Relaxed surfaces of NaTaSSe (P63mc)

Miller indices refer to the conventional cell with roughly a = 3.5 Å, c = 14.5 Å. A slab's termination, or an adsorbate's site, needn't be the most stable one. Unless it was free, the lattice is the bulk crystal's, which may come from another functional.

A (0001) slab (4 Na, 4 S, 4 Se and 4 Ta atoms), relaxed in r2SCAN+rVV10 with the first 6 atoms held:
16
Lattice="3.4472 0 0 0 5.9706 0 0 0 29.3925" pbc="T T F"
Se 0 1.99 12.588
Se 1.724 4.976 12.588
Na 0 0 14.696
Na 1.724 2.985 14.696
S 1.724 0.995 16.635
S 0 3.98 16.635
Na 0 5.961 7.602
S 0 2.001 9.397
S 1.724 4.966 9.413
Ta 0 0.012 10.917
Ta 1.724 2.973 10.9
Ta 0 0.013 18.164
Ta 1.724 2.972 18.163
Se 1.724 0.975 19.833
Se 0 3.999 19.81
Na 1.724 2.994 21.759

A (0001) slab (2 Na, 2 S, 2 Se and 2 Ta atoms), relaxed in r2SCAN+rVV10 with the first 3 atoms held:
8
Lattice="3.4472 0 0 -1.7236 2.9853 0 0 0 27.2843" pbc="T T F"
Ta 0 0 10.915
Se 0 1.99 12.588
Na 0 0 14.696
Na 0 0 7.409
S 0 1.99 9.392
S 1.724 0.995 16.627
Ta 0 0 18.161
Se 1.724 0.995 19.81

A (10-12) slab (16 Na, 16 S, 16 Se and 16 Ta atoms), relaxed in r2SCAN+rVV10 with the first 24 atoms held:
64
Lattice="6.8943 0 0 0 15.6742 0 0 0 25.941" pbc="T T F"
S 0 7.732 11.469
S 3.447 7.732 11.469
Na 1.724 5.56 11.651
Na 5.171 5.56 11.651
Na 0 13.397 11.651
Na 3.447 13.397 11.651
Se 0 3.232 11.768
Se 3.447 3.232 11.768
Se 0 10.69 12.688
Se 3.447 10.69 12.688
Ta 0 0.927 12.971
Ta 3.447 0.927 12.971
Ta 1.724 8.764 12.971
Ta 5.171 8.764 12.971
S 1.724 14.811 13.309
S 5.171 14.811 13.309
S 1.724 6.594 14.229
S 5.171 6.594 14.229
Na 0 4.423 14.411
Na 3.447 4.423 14.411
Na 1.724 12.26 14.411
Na 5.171 12.26 14.411
Se 1.724 2.095 14.528
Se 5.171 2.095 14.528
Se 1.724 4.936 7.024
S 1.723 1.161 7.742
S 5.171 1.536 7.742
Ta 0.313 3.066 8.027
Ta 3.134 3.066 8.028
Na 0.011 6.875 8.389
Na 3.436 6.875 8.388
Na 5.171 14.581 8.679
S 1.724 8.902 8.783
S 5.17 8.904 8.759
Na 1.724 14.389 8.836
Se 5.171 4.502 8.975
Se 5.171 11.89 9.826
Se 1.724 11.851 9.864
Ta 1.723 1.982 10.222
Ta 5.171 2.046 10.247
Ta 3.456 9.902 10.235
Ta 6.886 9.901 10.235
S 3.473 0.222 10.557
S 6.868 0.222 10.557
Se 1.711 9.574 15.487
Se 5.183 9.575 15.487
Ta 0 7.601 15.71
Ta 3.447 7.663 15.722
Ta 1.707 15.452 15.713
Ta 5.188 15.453 15.713
S 0 13.643 16.028
S 3.447 13.652 15.984
S 0 5.282 16.985
S 3.447 5.534 17.241
Na 3.447 11.312 17.263
Se 0 0.829 17.378
Se 3.447 0.781 17.382
Na 1.767 3.051 17.397
Na 5.128 3.051 17.396
Na 6.894 10.023 17.975
Ta 1.419 6.899 18.056
Ta 5.475 6.899 18.056
Se 3.447 8.597 18.304
Se 0 7.763 19.96

A (10-11) slab (16 Na, 16 S, 16 Se and 16 Ta atoms), relaxed in r2SCAN+rVV10 with the first 26 atoms held:
64
Lattice="6.8943 0 0 1.7236 14.7968 0 0 0 26.5957" pbc="T T F"
S 3.447 8.592 11.252
S 6.894 8.592 11.252
S 3.447 1.093 11.74
S 6.894 1.093 11.74
Na 1.724 6.492 11.836
Na 5.171 6.492 11.836
Se 3.447 11.725 11.898
Se 6.894 11.725 11.898
Se 3.447 4.227 12.385
Se 6.894 4.227 12.385
Ta 1.724 9.886 12.535
Ta 5.171 9.886 12.535
Na 1.724 13.589 13.298
Na 5.171 13.589 13.298
Ta 3.447 2.186 13.997
Ta 6.894 2.186 13.997
S 1.724 7.989 14.176
S 5.171 7.989 14.176
S 1.724 0.491 14.664
S 5.171 0.491 14.664
Na 3.447 5.89 14.76
Na 6.894 5.89 14.76
Se 1.724 11.123 14.822
Se 5.171 11.123 14.822
Se 1.724 3.624 15.309
Se 5.171 3.624 15.309
Na 2.061 14.43 7.056
S 5.234 1.63 7.177
S 1.72 9.216 8.369
S 5.166 9.156 8.396
Ta 6.617 2.945 8.65
Na 3.399 7.157 8.614
Na 6.946 7.157 8.606
Ta 3.805 2.914 8.65
S 1.743 1.436 8.801
Se 5.164 12.275 8.822
Se 1.701 12.31 8.869
Se 1.761 4.615 9.071
Se 5.188 4.908 9.312
Ta 3.454 10.476 9.624
Ta 6.873 10.475 9.627
Na 6.818 14.386 9.848
Na 3.465 14.03 10.296
Ta 1.723 2.759 11.087
Ta 5.174 2.809 11.092
Ta 6.889 9.254 15.436
Ta 3.448 9.306 15.457
Na 3.437 13.036 16.244
Ta 1.721 1.568 16.905
Ta 5.194 1.563 16.898
Na 6.998 12.572 16.869
S 6.864 7.235 17.166
S 3.404 7.53 17.358
S 5.203 14.627 17.504
S 1.732 14.673 17.537
Se 3.407 10.716 17.848
Na 1.767 5.103 17.942
Na 5.12 5.099 17.946
Ta 5.435 9.038 17.869
Ta 1.364 9.066 17.862
Se 6.901 2.922 18.336
Se 3.454 2.86 18.362
Se 6.822 10.449 19.454
Na 4.814 12.789 19.465
